Relaxed structures: amorphous SiO2/HfO2 with an oxide layer of 50% C and 50% Cs

Each slab has the added oxide between SiO2 below and HfO2 above. Learned potentials melted, quenched and relaxed it. DFT then relaxed only its middle, for up to 12 steps.

A slab (C4Cs4Hf24O106Si24), relaxed in r2SCAN:
162
Lattice="10.5 0 0 0 10.5 0 0 0 30" pbc="T T F"
O 9.453 1.031 5.107
O 2.692 1.472 5.119
O 0.976 9.902 5.099
O 3.265 4.152 5.342
O 9.105 8.671 5.306
O 3.424 9.337 5.292
O 4.354 6.725 5.365
O 8.498 3.562 5.488
Si 9.963 10.041 5.618
O 0.69 3.065 5.737
Si 2.359 10.477 5.714
O 5.934 4.643 5.777
O 8.193 6.123 5.832
Si 9.647 2.476 5.902
Si 2.338 2.895 5.869
Si 4.397 5.188 5.98
Si 4.208 8.184 6.112
Si 7.524 4.675 6.217
Si 8.807 7.499 6.439
O 5.645 8.907 6.39
O 9.979 10.101 7.24
O 2.252 0.192 7.346
O 10.143 7.243 7.302
O 2.799 2.696 7.426
O 9.347 2.107 7.465
O 3.961 5.355 7.548
O 3.351 7.867 7.465
O 7.769 8.031 7.545
O 7.481 0.161 7.592
Si 6.704 9.219 7.575
O 7.533 4.379 7.803
Si 9.003 0.622 8.022
Si 2.952 1.328 8.29
Si 3.072 6.487 8.3
O 1.5 6.109 8.434
O 4.458 0.77 8.554
Si 0.071 6.738 8.812
O 5.972 9.221 9.021
O 9.374 5.715 9.246
Si 8.012 4.843 9.279
O 9.14 0.82 9.617
O 2.1 1.334 9.646
Si 5.233 10.476 9.743
O 3.589 6.306 9.816
O 8.271 3.451 10.029
O 6.833 5.693 10.073
O 0.489 7.605 10.135
O 2.581 3.704 10.273
O 6.23 1.011 10.497
Si 9.147 2.188 10.531
O 0.142 2.675 10.791
Si 3.041 5.12 10.806
Si 1.78 2.365 10.882
O 4.291 9.82 10.864
Si 5.901 5.986 11.36
O 4.566 4.883 11.513
O 5.297 7.454 11.537
Si 1.204 7.278 11.645
O 1.837 5.734 11.656
O 2.611 8.154 11.83
O 8.331 1.771 11.886
Si 4.149 8.6 11.906
Si 6.732 1.444 11.981
O 2.165 1.927 12.316
O 5.918 2.733 12.495
O 6.519 5.298 12.709
O 0.176 7.429 12.791
O 6.577 0.22 13
Si 5.314 4.146 12.996
Cs 10.304 10.21 12.986
O 4.562 9.088 13.409
Cs 9.684 4.785 13.658
Si 5.907 9.725 14.082
O 4.358 4.255 14.181
O 7.101 8.545 14.171
C 7.102 7.579 15.075
Cs 2.674 1.97 15.153
O 8.135 6.86 15.212
O 5.694 10.413 15.489
O 9.185 1.454 15.734
O 0.359 10.435 15.746
O 6.087 7.369 15.801
Cs 3.136 6.434 16.081
C 9.97 0.576 16.298
O 8.261 4.096 16.34
Hf 7.178 5.678 16.878
O 5.431 4.887 17.031
O 3.334 9.989 17.153
Hf 5.426 0.301 17.44
O 4.48 2.039 17.467
Hf 8.556 2.534 17.523
O 9.72 0.46 17.607
O 10.154 7.561 17.671
C 2.675 9.38 18.03
O 10.429 2.918 18.094
O 7.045 1.245 18.177
Hf 5.254 3.564 18.507
O 2.976 8.25 18.523
O 7.605 6.332 18.611
C 9.88 8.181 18.609
O 5.747 9.266 18.649
O 1.622 9.91 18.628
O 7.277 3.631 18.847
O 1.92 5.488 18.986
Hf 0.375 1.005 19.274
O 1.972 2.189 19.319
O 9.63 8.825 19.549
Hf 0.683 4.153 19.55
O 4.515 4.86 19.794
O 9.182 1.712 20.006
O 5.053 2.203 20.121
O 9.59 5.049 20.221
Hf 7.245 1.947 20.473
Hf 7.708 5.494 20.467
Hf 5.686 8.905 20.541
Hf 2.413 8.922 20.601
O 3.948 10.312 20.59
Hf 3.044 5.786 20.674
Hf 3.266 1.695 20.772
O 4.045 7.635 20.761
O 1.388 0.29 21.046
O 6.649 0.154 21.124
O 1.502 7.255 21.121
O 6.772 7.26 21.089
O 6.895 3.799 21.227
O 1.86 3.915 21.16
O 2.77 2.024 22.78
O 8.021 2.023 22.782
O 2.77 5.517 22.778
O 8.02 5.519 22.783
O 2.769 9.022 22.775
O 8.018 9.021 22.78
O 0.242 2.026 22.976
O 5.492 2.018 22.969
O 0.241 5.521 22.974
O 5.492 5.515 22.974
O 0.241 9.022 22.976
O 5.491 9.017 22.972
Hf 1.357 0.274 23.262
Hf 6.608 0.269 23.262
Hf 1.36 3.774 23.264
Hf 6.61 3.768 23.263
Hf 1.355 7.271 23.259
Hf 6.606 7.267 23.263
Hf 4.024 2.017 24.363
Hf 9.273 2.023 24.367
Hf 4.021 5.515 24.364
Hf 9.273 5.52 24.367
Hf 4.019 9.017 24.361
Hf 9.269 9.02 24.366
O 2.726 0.268 24.735
O 7.976 0.271 24.738
O 2.729 3.772 24.739
O 7.978 3.771 24.739
O 2.725 7.272 24.731
O 7.975 7.274 24.738
O 5.168 0.267 24.785
O 10.418 0.273 24.787
O 5.171 3.764 24.788
O 10.421 3.774 24.792
O 5.166 7.265 24.787
O 10.417 7.27 24.788

A slab (C4Cs4Hf24O106Si24), relaxed in r2SCAN:
162
Lattice="10.5 0 0 0 10.5 0 0 0 31" pbc="T T F"
O 9.097 1.572 5.492
O 8.231 4.339 5.581
O 7.171 6.848 5.583
O 8.261 9.441 5.638
O 0.413 10.182 5.882
Si 9.341 0.075 6.144
O 3.192 10.084 6.233
Si 8.939 3.014 6.284
O 5.529 4.785 6.253
Si 7.1 5.345 6.263
Si 7.196 8.347 6.27
O 5.653 8.899 6.288
O 5.599 0.946 6.467
O 2.897 3.779 6.706
O 10.487 3.394 6.795
Si 4.717 10.113 6.853
Si 1.708 10.411 6.865
O 1.726 1.472 7.304
O 7.702 2.66 7.308
Si 4.393 4.19 7.311
Si 1.526 3.075 7.369
Si 6.295 1.896 7.605
O 9.164 0.213 7.761
O 7.541 5.536 7.823
O 7.702 8.119 7.8
O 5.116 2.912 8.007
O 1.435 9.415 8.122
O 4.138 5.215 8.544
O 4.487 10.1 8.463
O 6.744 0.899 8.797
Si 7.386 6.855 8.766
O 1.603 3.578 8.902
Si 8.28 0.438 9.082
O 5.848 6.997 9.265
Si 1.655 9.668 9.744
Si 4.862 5.861 9.813
O 8.839 1.736 9.869
Si 4.523 9.955 10.027
O 8.263 6.997 10.094
O 8.44 9.644 10.121
O 3.1 9.266 10.316
O 0.688 8.577 10.393
O 1.439 0.62 10.512
Si 1.291 3.786 10.487
O 4.69 0.979 10.563
O 5.675 4.671 10.568
O 3.797 6.63 10.735
O 5.58 9.066 10.8
O 10.302 3.42 11.023
O 1.591 5.291 10.995
Si 8.426 8.29 11.09
O 2.403 2.884 11.245
Si 8.996 2.477 11.293
O 7.724 3.464 11.704
Si 2.032 1.434 11.84
Si 2.682 6.172 11.79
Si 6.188 3.953 11.914
O 9.63 7.691 12.043
Si 0.584 8.33 11.993
Si 4.855 1.194 12.155
O 7.413 8.515 12.33
O 9.127 1.304 12.414
O 5.321 2.698 12.436
Si 5.87 9.014 12.422
O 1.83 7.381 12.494
O 3.336 0.874 12.661
O 5.858 0.142 12.85
O 0.537 9.713 12.821
O 3.537 5.24 12.856
O 1.009 1.664 13.06
O 5.826 5.066 13.117
Si 10.282 0.619 13.402
O 4.965 8.177 13.365
C 4.623 5.392 13.656
O 4.521 5.73 14.801
O 9.945 0.453 14.902
Cs 2.917 9.132 14.964
Cs 7.228 6.735 15.489
O 8.329 3.961 15.585
Cs 7.268 1.154 15.737
O 0.415 7.363 16.052
Cs 1.321 2.418 16.242
C 0.985 6.456 16.508
C 8.872 3.961 16.702
O 1.612 5.562 16.906
O 4.403 2.813 17.146
O 9.152 2.809 17.277
O 9.193 5.104 17.275
O 4.89 4.994 17.575
C 4.984 3.744 17.771
O 5.645 3.338 18.853
O 0.004 0.377 19.044
O 2.764 0.358 18.967
O 8.031 0.383 18.999
O 8.029 7.441 18.992
O 2.746 7.508 18.96
O 5.249 0.315 19.107
O 0.001 7.461 19.054
O 5.229 7.521 19.096
O 0.169 3.88 19.178
O 3.068 3.908 19.234
O 8.125 3.933 19.285
Hf 3.901 5.852 19.336
Hf 3.955 1.999 19.433
Hf 9.237 2.181 19.365
Hf 9.239 5.656 19.366
Hf 9.194 9.167 19.443
Hf 3.945 9.173 19.527
Hf 1.319 0.406 20.569
Hf 6.652 0.403 20.578
Hf 1.476 3.914 20.625
Hf 1.318 7.429 20.573
Hf 6.647 7.41 20.555
Hf 6.7 3.894 20.66
O 2.493 2.077 20.838
O 2.487 5.758 20.804
O 7.758 2.107 20.859
O 5.211 5.555 20.881
O 7.745 5.715 20.869
O 2.478 9.166 20.893
O 7.753 9.153 20.864
O 10.471 2.106 21.047
O 5.207 2.154 21.043
O 10.476 5.694 21.04
O 10.44 9.162 21.049
O 5.218 9.154 21.095
O 1.106 0.395 22.719
O 6.358 0.403 22.726
O 1.108 3.899 22.72
O 6.358 3.893 22.726
O 1.107 7.397 22.724
O 6.357 7.397 22.725
O 3.83 0.398 22.915
O 9.079 0.397 22.914
O 3.83 3.896 22.918
O 9.08 3.898 22.917
O 3.831 7.396 22.919
O 9.079 7.398 22.918
Hf 4.947 2.147 23.211
Hf 10.194 2.148 23.201
Hf 4.944 5.646 23.208
Hf 10.195 5.648 23.206
Hf 4.945 9.148 23.206
Hf 10.195 9.147 23.205
Hf 2.358 0.396 24.304
Hf 7.611 0.397 24.309
Hf 2.358 3.895 24.307
Hf 7.61 3.896 24.31
Hf 2.359 7.396 24.308
Hf 7.609 7.397 24.308
O 1.064 2.148 24.674
O 3.506 2.145 24.733
O 6.315 2.15 24.688
O 8.758 2.146 24.73
O 1.064 5.647 24.681
O 3.506 5.645 24.733
O 6.315 5.648 24.681
O 8.757 5.647 24.732
O 3.505 9.146 24.73
O 8.757 9.147 24.732
O 1.064 9.151 24.679
O 6.315 9.151 24.679

A slab (C4Cs4Hf24O106Si24), relaxed in r2SCAN:
162
Lattice="10.5 0 0 0 10.5 0 0 0 31" pbc="T T F"
O 8.393 4.509 5.44
O 8.244 7.063 5.43
O 7.973 9.884 5.514
O 0.347 5.81 5.651
O 7.394 2.097 5.782
O 5.726 4.216 5.915
O 3.001 4.612 5.944
Si 9.213 5.822 5.966
O 9.852 1.128 6.118
Si 7.237 3.66 6.218
Si 8.248 0.815 6.29
Si 8.273 8.459 6.271
O 0.649 3.451 6.361
Si 1.443 4.853 6.454
O 4.195 2.248 6.551
Si 4.308 3.884 6.638
O 9.821 8.393 6.708
Si 0.405 1.994 6.998
O 1.873 1.411 7.249
O 1.326 9.439 7.518
Si 3.43 1.327 7.639
O 9.158 5.789 7.593
O 7.431 8.527 7.687
O 3.8 10.243 7.743
O 7.784 0.582 7.844
O 7.485 3.846 7.831
O 1.698 5.361 7.985
Si 0.031 8.687 8.111
O 4.382 4.26 8.242
O 3.086 7.684 8.305
O 10.147 2.132 8.394
Si 2.68 9.255 8.366
Si 8.338 4.94 8.689
Si 7.905 9.722 8.725
Si 1.965 6.646 8.924
O 0.535 7.417 8.981
O 3.798 1.893 9.111
O 9.495 9.501 9.055
Si 4.345 3.356 9.61
O 7.275 5.752 9.607
O 9.332 4.147 9.733
Si 9.971 2.648 9.924
O 2.252 9.604 9.883
O 7.074 9.966 10.047
O 5.808 3.626 10.362
O 2.16 6.172 10.418
O 4.73 5.945 10.576
O 9.037 1.609 10.727
Si 6.188 5.218 10.673
O 4.625 10.142 10.714
O 0.876 2.682 10.832
O 3.329 3.846 10.819
Si 3.323 5.434 11.203
Si 6.04 9.558 11.191
Si 3.119 9.875 11.203
O 6.135 7.951 11.294
O 2.538 0.736 11.826
O 9.838 6.629 11.866
Si 1.388 1.823 12.135
O 6.672 5.602 12.206
O 3.139 8.571 12.153
Si 9.018 1.183 12.329
O 8.731 10.076 12.526
O 3.085 5.907 12.735
Si 6.376 7.159 12.691
O 6.23 10.091 12.71
O 0.102 1.194 12.822
C 9.92 5.943 12.796
O 8.135 2.14 13.189
Si 3.436 7.433 13.282
O 2.091 2.661 13.432
O 7.548 7.906 13.51
Cs 5.508 2.463 13.587
O 5.028 7.276 13.597
Si 7.583 9.602 13.591
O 10.011 5.255 13.733
O 2.43 0.768 14.637
C 2.303 2.073 14.631
O 2.591 7.892 14.552
O 7.608 10.116 15.056
O 2.411 2.762 15.639
Hf 2.506 9.527 15.748
Cs 9.321 1.797 15.824
O 4.205 8.912 16.548
O 0.778 9.09 16.525
Cs 7.721 7.89 16.783
Cs 2.768 5.655 16.854
O 2.531 0.017 17.724
O 5.717 5.862 17.917
O 9.762 4.697 18.276
Hf 0.609 9.609 18.436
Hf 4.245 9.187 18.484
O 9.266 10.242 18.486
O 9.195 2.6 18.774
O 3.312 3.536 18.878
O 6.361 3.918 18.869
C 6.041 5.177 18.88
Hf 2.792 1.682 19.016
C 9.225 3.82 19.064
O 0.57 7.765 19.164
O 3.178 7.768 19.175
O 5.978 8.749 19.237
O 4.415 0.575 19.463
O 0.875 0.939 19.459
Hf 10.035 6.216 19.775
O 8.345 7.155 19.9
O 1.502 5.359 19.999
Hf 8.945 0.879 20.121
O 6.091 5.656 20.15
O 8.774 4.299 20.202
O 7.199 1.881 20.433
Hf 2.911 4.296 20.735
O 2.37 2.275 20.925
Hf 2.196 7.473 20.89
Hf 6.808 7.905 20.854
Hf 5.714 0.511 21.032
Hf 6.641 3.737 20.994
O 2.07 9.504 20.98
O 7.5 9.934 21.047
O 4.936 2.653 21.337
O 10.02 9.983 21.268
O 3.644 6.071 21.393
Hf 1.186 0.71 21.531
O 10 2.031 21.562
O 0.262 6.736 21.61
O 4.982 9.326 21.854
O 6.094 6.82 22.468
O 8.333 7.865 22.621
O 7.782 3.788 22.748
O 2.704 4.258 22.966
Hf 9.129 9.788 23.041
O 2.722 0.879 23.126
O 5.335 0.877 23.075
O 8.042 0.981 23.104
O 5.233 4.324 23.085
O 2.772 7.728 23.09
O 10.45 4.351 23.309
Hf 9.781 6.347 23.292
Hf 4.212 2.605 23.462
Hf 4.318 6.138 23.492
O 0.022 0.692 23.634
Hf 9.38 2.549 23.569
O 0.044 8.296 23.839
Hf 4.119 9.818 23.805
Hf 6.893 7.56 24.163
O 4.917 8.086 24.294
Hf 6.804 4.252 24.487
O 8.197 5.984 24.5
Hf 6.672 0.938 24.64
Hf 1.498 4.354 24.611
O 7.632 9.459 24.602
Hf 1.738 7.701 24.749
Hf 1.597 1.074 24.773
O 2.845 2.675 25.002
O 5.566 2.69 24.97
O 5.767 5.926 24.989
O 2.923 5.966 25.011
O 8.041 2.608 25.122
O 0.469 6.109 25.053
O 0.367 2.684 25.174
O 2.299 9.655 25.197
O 5.056 10.495 25.38

A slab (C4Cs4Hf24O106Si24), relaxed in r2SCAN:
162
Lattice="10.5 0 0 0 10.5 0 0 0 30" pbc="T T F"
O 4.413 2.258 5.019
O 3.94 5.146 5.07
O 2.058 3.404 5.208
O 4.41 7.723 5.324
O 5.436 10.142 5.411
O 2.868 0.084 5.48
O 1.858 6.798 5.479
O 9.622 7.086 5.528
Si 3.628 3.621 5.553
O 0.536 1.276 5.717
O 7.02 7.79 5.685
Si 4.308 0.776 5.768
Si 3.434 6.524 5.806
O 0.703 9.109 5.898
O 10.113 3.799 6.049
Si 5.616 8.594 5.975
Si 0.883 2.815 6.138
O 7.891 5.193 6.158
Si 0.564 7.515 6.155
Si 1.424 10.497 6.217
Si 8.194 6.815 6.279
Si 8.693 3.921 6.822
O 8.135 2.381 6.87
O 3.928 3.719 7.142
O 4.317 1.161 7.36
O 3.536 6.479 7.415
O 5.439 8.671 7.591
O 1.507 2.741 7.654
O 1.609 0.13 7.839
O 0.491 7.145 7.752
O 6.822 0.281 7.888
O 8.406 7.182 7.86
Si 4.563 2.6 8.097
Si 7.302 1.797 8.154
O 6.127 2.892 8.195
O 8.848 4.271 8.383
Si 1.221 1.483 8.641
Si 6.03 9.64 8.742
O 10.133 1.558 8.841
Si 9.74 7.282 8.798
Si 3.662 6.554 8.997
O 5.244 6.562 9.473
O 9.844 8.732 9.51
O 4.076 2.673 9.602
O 7.819 1.721 9.7
O 3.06 5.212 9.686
O 2.782 7.767 9.662
O 7.091 8.915 9.734
O 4.839 10.137 9.741
Si 8.822 4.683 9.929
O 9.686 6.09 9.944
O 1.853 1.589 10.124
Si 9.341 1.787 10.227
O 7.302 4.992 10.429
O 9.47 3.376 10.737
Si 3.166 2.229 10.845
Si 6.039 5.964 10.775
Si 9.979 9.332 11.022
O 9.83 0.485 11.108
Si 2.383 7.978 11.249
Si 3.281 5.097 11.291
Si 7.11 8.705 11.349
Si 4.581 10.135 11.38
O 0.911 8.677 11.504
O 4.888 5.19 11.644
O 3.945 1.103 11.689
O 2.808 3.588 11.697
O 6.624 7.185 11.666
O 3.518 8.982 11.811
O 2.525 6.443 11.902
O 8.658 8.83 11.856
O 6.046 9.748 12.001
O 7.568 1.639 12.929
C 7.465 2.726 13.318
O 0.53 2.305 13.367
O 7.422 3.849 13.645
C 0.525 1.214 13.783
O 0.497 0.102 14.099
O 4.505 0.419 14.306
Cs 10.296 5.111 14.6
O 1.511 7.779 14.607
C 4.477 1.488 14.89
O 5.572 2.186 15.199
O 3.332 2.068 15.251
Cs 5.162 5.647 15.387
C 2.301 8.043 15.437
O 3.327 8.119 15.995
O 0.612 2.22 16.273
Cs 8.91 9.02 16.414
O 8.002 1.312 16.604
O 1.58 4.597 16.746
O 7.975 3.936 16.839
O 1.207 9.012 16.852
Hf 2.514 2.778 16.973
Hf 6.424 2.446 17.08
Hf 9.552 2.243 17.381
O 4.433 3.601 17.365
O 5.8 1.096 18.349
O 2.612 1.173 18.267
O 10.125 0.574 18.423
O 6.115 5.673 18.381
O 9.686 6.279 18.36
Hf 1.656 9.846 18.429
Hf 0.939 5.053 18.552
O 2.767 6.114 18.615
Hf 7.984 4.914 18.706
O 9.865 3.707 18.753
O 7.083 3.192 19.144
O 2.198 3.548 19.11
Hf 4.401 4.878 19.069
O 3.198 8.858 19.166
Cs 5.951 8.611 19.65
O 8.703 8.854 19.672
O 0.716 8.697 19.971
Hf 6.091 1.802 20.182
Hf 2.802 1.936 20.229
O 4.526 3.232 20.227
Hf 9.652 7.22 20.191
Hf 2.604 7.345 20.226
Hf 9.664 10.477 20.227
O 0.912 6.077 20.547
O 8.147 5.907 20.552
O 4.37 0.738 20.713
O 1.079 0.797 20.671
O 7.878 0.783 20.674
O 4.244 6.171 20.68
O 2.67 2.065 22.342
O 6.172 2.063 22.34
O 9.672 2.063 22.34
O 2.671 7.316 22.349
O 6.17 7.314 22.344
O 9.675 7.313 22.347
O 2.673 4.79 22.542
O 6.172 4.789 22.54
O 9.674 4.788 22.54
O 2.673 10.038 22.539
O 6.173 10.037 22.537
O 9.677 10.036 22.539
Hf 0.924 0.653 22.826
Hf 4.423 0.653 22.825
Hf 7.926 0.651 22.824
Hf 0.923 5.904 22.834
Hf 4.422 5.904 22.832
Hf 7.924 5.902 22.831
Hf 2.672 3.316 23.928
Hf 6.172 3.314 23.925
Hf 9.673 3.314 23.926
Hf 2.673 8.569 23.932
Hf 6.174 8.567 23.928
Hf 9.675 8.566 23.93
O 0.92 2.021 24.299
O 4.425 2.022 24.295
O 7.923 2.022 24.294
O 0.921 7.271 24.308
O 4.428 7.273 24.304
O 7.921 7.274 24.299
O 0.923 4.461 24.356
O 4.422 4.462 24.355
O 7.923 4.462 24.353
O 0.925 9.713 24.355
O 4.422 9.715 24.352
O 7.925 9.714 24.351

A slab (C4Cs4Hf24O106Si24), relaxed in r2SCAN:
162
Lattice="10.5 0 0 0 10.5 0 0 0 31" pbc="T T F"
O 3.448 8.718 5.458
O 0.634 7.739 5.612
O 6.03 9.548 5.587
O 8.596 8.468 5.946
O 4.009 0.845 6.054
O 7.993 0.663 6.219
Si 2.166 7.961 6.183
Si 4.506 9.771 6.169
O 9.42 3.087 6.337
O 9.349 5.873 6.429
O 2.666 6.396 6.41
Si 7.485 9.611 6.36
O 3.148 3.468 6.521
Si 9.773 7.464 6.502
O 10.472 0.589 6.603
Si 9.185 1.55 6.897
Si 3.411 1.947 7.116
Si 9.834 4.478 7.143
Si 2.521 4.906 7.118
O 0.948 4.583 7.292
O 1.863 9.152 7.298
Si 1.078 0.036 7.659
O 2.069 1.305 7.775
O 4.611 9.432 7.766
O 7.209 9.273 7.923
O 10.144 7.732 8.079
O 4.399 2.02 8.414
O 8.902 1.745 8.497
O 3.348 5.159 8.475
O 9.188 4.302 8.631
Si 5.838 8.989 8.721
O 0.243 10.16 8.999
O 5.655 7.423 9.11
Si 10.403 8.625 9.398
Si 9.089 2.963 9.565
Si 3.991 1.989 9.99
Si 3.262 4.94 10.059
O 5.879 9.841 10.092
O 9.053 8.467 10.276
O 3.247 3.37 10.38
O 1.132 8.216 10.392
O 2.982 0.799 10.501
O 10.443 2.797 10.456
O 7.872 3.019 10.649
O 1.856 5.515 10.561
Si 5.752 6.703 10.559
O 7.19 5.976 10.654
O 4.528 5.675 10.753
O 5.287 1.885 10.935
O 9.81 5.671 11.243
Si 6.151 9.412 11.631
O 5.693 7.856 11.725
Si 0.839 5.562 11.802
Si 8.3 5.853 11.828
Si 8.88 8.629 11.879
Si 1.213 8.455 12.01
Si 2.534 0.698 12.073
Si 0.205 2.711 12.072
O 7.697 9.687 12.065
Si 7.835 3.051 12.297
O 1.145 1.446 12.367
O 2.332 9.582 12.403
Si 5.249 1.475 12.523
O 10.29 9.097 12.505
O 0.875 4.129 12.584
O 1.289 6.929 12.626
O 8.383 7.267 12.613
O 5.402 10.357 12.676
O 9.264 2.441 12.784
O 7.84 4.617 12.757
O 3.657 1.534 12.95
O 6.577 2.297 12.995
Cs 8.237 9.156 15.325
O 5.326 1.455 15.596
O 0.451 1.505 15.809
O 9.131 6.176 15.842
Cs 3.15 10.2 15.774
O 4.471 3.462 16.214
C 4.841 2.276 16.466
Cs 7.699 3.367 16.792
Cs 1.817 4.105 16.85
C 0.07 0.978 16.875
C 9.566 6.459 16.964
O 0.125 10.181 17.043
O 9.96 7.671 17.25
O 7.445 0.049 17.569
O 4.709 1.82 17.718
O 10.074 1.699 17.85
O 9.644 5.544 17.901
O 5.593 9.33 17.952
O 2.443 8.687 18.152
C 6.474 10.228 18.241
Hf 0.592 8.825 18.6
Hf 4.139 8.531 19.326
O 6.304 0.342 19.445
O 3.27 6.651 19.5
O 3.532 3.624 19.635
O 6.047 3.652 19.643
O 0.736 0.048 19.709
O 3.659 0.064 19.676
O 8.851 3.523 19.739
O 0.849 3.595 19.673
O 0.551 7.083 19.704
O 5.773 7.058 19.695
Hf 4.668 1.876 19.815
Hf 10.162 1.894 19.93
Hf 10.051 5.242 19.918
Hf 4.662 5.277 20.15
O 8.279 8.825 20.569
O 8.432 5.658 20.967
O 8.579 1.486 21.09
Hf 7.35 3.537 21.11
Hf 2.2 3.543 21.234
Hf 2.003 7.039 21.216
Hf 7.163 7.258 21.15
O 3.31 8.642 21.159
Hf 7.301 10.441 21.23
Hf 2.197 10.468 21.206
O 3.286 1.813 21.38
O 0.789 1.847 21.643
O 6.03 1.824 21.551
O 0.723 5.286 21.638
O 3.294 5.291 21.615
O 6.035 5.262 21.682
O 0.92 8.805 21.735
O 5.999 8.886 21.735
O 1.947 0.062 23.321
O 7.197 0.057 23.322
O 1.945 3.571 23.322
O 7.194 3.561 23.323
O 1.947 7.059 23.317
O 7.196 7.063 23.32
O 4.671 0.059 23.513
O 9.922 0.065 23.516
O 4.669 3.56 23.516
O 9.918 3.565 23.513
O 4.671 7.06 23.513
O 9.92 7.063 23.51
Hf 0.535 1.816 23.806
Hf 5.786 1.81 23.807
Hf 0.538 5.314 23.803
Hf 5.786 5.311 23.806
Hf 0.538 8.811 23.801
Hf 5.789 8.809 23.806
Hf 3.202 0.059 24.904
Hf 8.453 0.06 24.905
Hf 3.201 3.562 24.905
Hf 8.451 3.562 24.906
Hf 3.202 7.059 24.902
Hf 8.454 7.06 24.904
O 1.909 1.817 25.275
O 4.348 1.808 25.329
O 7.158 1.811 25.276
O 9.599 1.813 25.331
O 1.91 5.317 25.279
O 4.351 5.31 25.33
O 7.161 5.314 25.276
O 9.602 5.312 25.329
O 1.91 8.811 25.273
O 4.351 8.809 25.33
O 7.161 8.812 25.28
O 9.602 8.81 25.326

A slab (C4Cs4Hf24O106Si24), relaxed in r2SCAN:
162
Lattice="10.5 0 0 0 10.5 0 0 0 30" pbc="T T F"
O 0.962 0.732 5.117
O 6.463 9.793 5.063
O 8.982 10.395 5.124
O 3.79 0.089 5.345
O 8.366 7.775 5.301
O 9.45 2.54 5.365
O 7.145 3.904 5.444
Si 7.912 9.303 5.642
Si 9.97 1.032 5.724
O 9.337 5.275 5.674
O 4.889 5.607 5.747
O 4.597 8.189 5.791
Si 5.062 9.721 5.901
Si 2.286 0.317 5.981
O 4.737 3.018 5.987
Si 8.681 3.822 6.012
Si 5.747 4.28 6.179
Si 9.066 6.73 6.356
Si 4.341 6.861 6.652
O 0.046 7.358 6.686
O 1.889 9.407 6.692
O 2.49 1.681 6.854
O 2.732 6.909 6.998
Si 3.699 2.698 7.177
Si 1.471 7.931 7.25
O 9.979 0.842 7.34
O 7.829 9.237 7.276
O 5.452 10.163 7.44
O 8.748 3.639 7.632
O 8.011 6.479 7.616
O 3.157 4.156 7.717
O 6.177 4.528 7.73
O 5.326 6.929 7.962
Si 6.609 5.971 8.336
Si 6.807 9.943 8.33
O 4.516 2.015 8.396
O 0.675 4.201 8.356
O 7.706 0.743 8.754
Si 9.33 0.806 8.828
O 1.262 8.151 8.828
Si 9.733 3.694 8.906
Si 2.152 4.149 8.998
O 9.771 2.2 9.549
O 9.907 9.989 9.625
O 6.385 9.259 9.741
O 2.497 2.767 9.826
Si 4.111 2.394 9.897
O 6.774 5.979 9.922
O 9.34 4.812 10.002
O 2.339 5.403 10.01
Si 0.339 8.71 10.012
O 4.77 3.76 10.492
O 9.941 7.449 10.534
O 4.701 1.207 10.783
O 4.05 8.898 10.976
Si 9.701 5.939 11.107
Si 5.652 9.1 11.201
O 1.348 9.19 11.186
Si 6.794 6.244 11.512
Si 2.159 5.588 11.617
O 6.302 7.744 11.838
O 7.331 1.901 11.865
O 0.543 5.431 11.917
Si 2.724 8.658 11.865
Si 5.857 1.409 11.975
O 8.347 6.038 12.022
Si 4.712 4.044 12.102
O 2.587 7.057 12.085
O 5.834 5.208 12.311
O 5.907 10.264 12.318
O 3.167 4.57 12.418
O 5.02 2.63 12.861
Cs 9.388 0.155 13.208
O 1.881 0.764 13.263
O 2.883 9.229 13.376
C 2.487 10.461 13.987
Cs 7.977 3.712 14.146
O 4.989 4.743 15.05
O 2.797 0.021 15.185
Cs 2.182 3.01 15.266
O 10.114 5.579 15.395
O 6.683 6 15.817
Cs 2.905 7.585 15.877
O 8.96 8.451 15.933
C 5.521 5.366 15.955
O 9.682 2.061 16.058
C 10.255 5.571 16.606
C 9.661 8.687 16.96
O 0.357 9.096 17.025
O 4.975 5.487 17.141
Hf 7.443 7.356 17.143
O 0.844 5.197 17.243
O 6.147 8.789 17.241
O 9.297 5.976 17.475
O 6.967 2.089 17.637
Hf 8.963 2.019 17.73
O 9.064 8.438 18.125
O 9.574 0.434 18.885
O 9.505 3.616 18.893
O 4.208 3.627 18.983
O 6.685 6.93 18.957
O 4.008 7.29 18.999
O 4.709 0.342 19.078
Hf 5.726 2.208 19.144
Hf 5.542 8.87 19.148
Hf 0.098 5.442 19.244
Hf 5.246 5.495 19.177
Hf 0.263 9.232 19.276
O 0.873 7.305 19.522
O 6.661 4.186 19.704
O 2.115 9.397 19.932
O 1.864 5.116 20.123
O 7.047 9.54 20.108
O 2.076 1.867 20.229
O 7.196 1.845 20.417
Hf 2.804 7.294 20.53
Hf 3.332 0.361 20.606
Hf 3.006 3.542 20.615
Hf 8.407 3.603 20.644
Hf 8.461 0.273 20.657
O 9.558 5.293 20.952
O 4.26 5.578 20.993
O 4.306 8.907 21.033
O 9.845 9.258 21.004
O 4.512 2.067 21.101
O 9.59 2.028 21.16
O 3.177 0.256 22.72
O 8.43 0.261 22.706
O 3.178 3.745 22.727
O 8.43 3.757 22.706
O 3.18 7.243 22.719
O 8.432 7.255 22.703
O 0.455 0.257 22.915
O 5.7 0.257 22.903
O 0.455 3.755 22.918
O 5.702 3.755 22.909
O 0.458 7.258 22.91
O 5.704 7.253 22.899
Hf 4.582 2.005 23.205
Hf 9.839 2.007 23.197
Hf 4.585 5.503 23.204
Hf 9.841 5.507 23.194
Hf 4.587 9.004 23.197
Hf 9.842 9.007 23.195
Hf 1.922 0.253 24.306
Hf 7.171 0.258 24.288
Hf 1.92 3.752 24.311
Hf 7.174 3.758 24.291
Hf 1.922 7.253 24.304
Hf 7.173 7.257 24.285
O 0.77 2.005 24.735
O 3.213 1.998 24.684
O 6.022 2.007 24.725
O 8.461 2.011 24.663
O 0.77 5.507 24.731
O 3.213 5.502 24.679
O 6.022 5.51 24.725
O 8.462 5.511 24.657
O 0.771 9.005 24.732
O 3.214 8.999 24.667
O 6.022 9.007 24.718
O 8.461 9.008 24.655
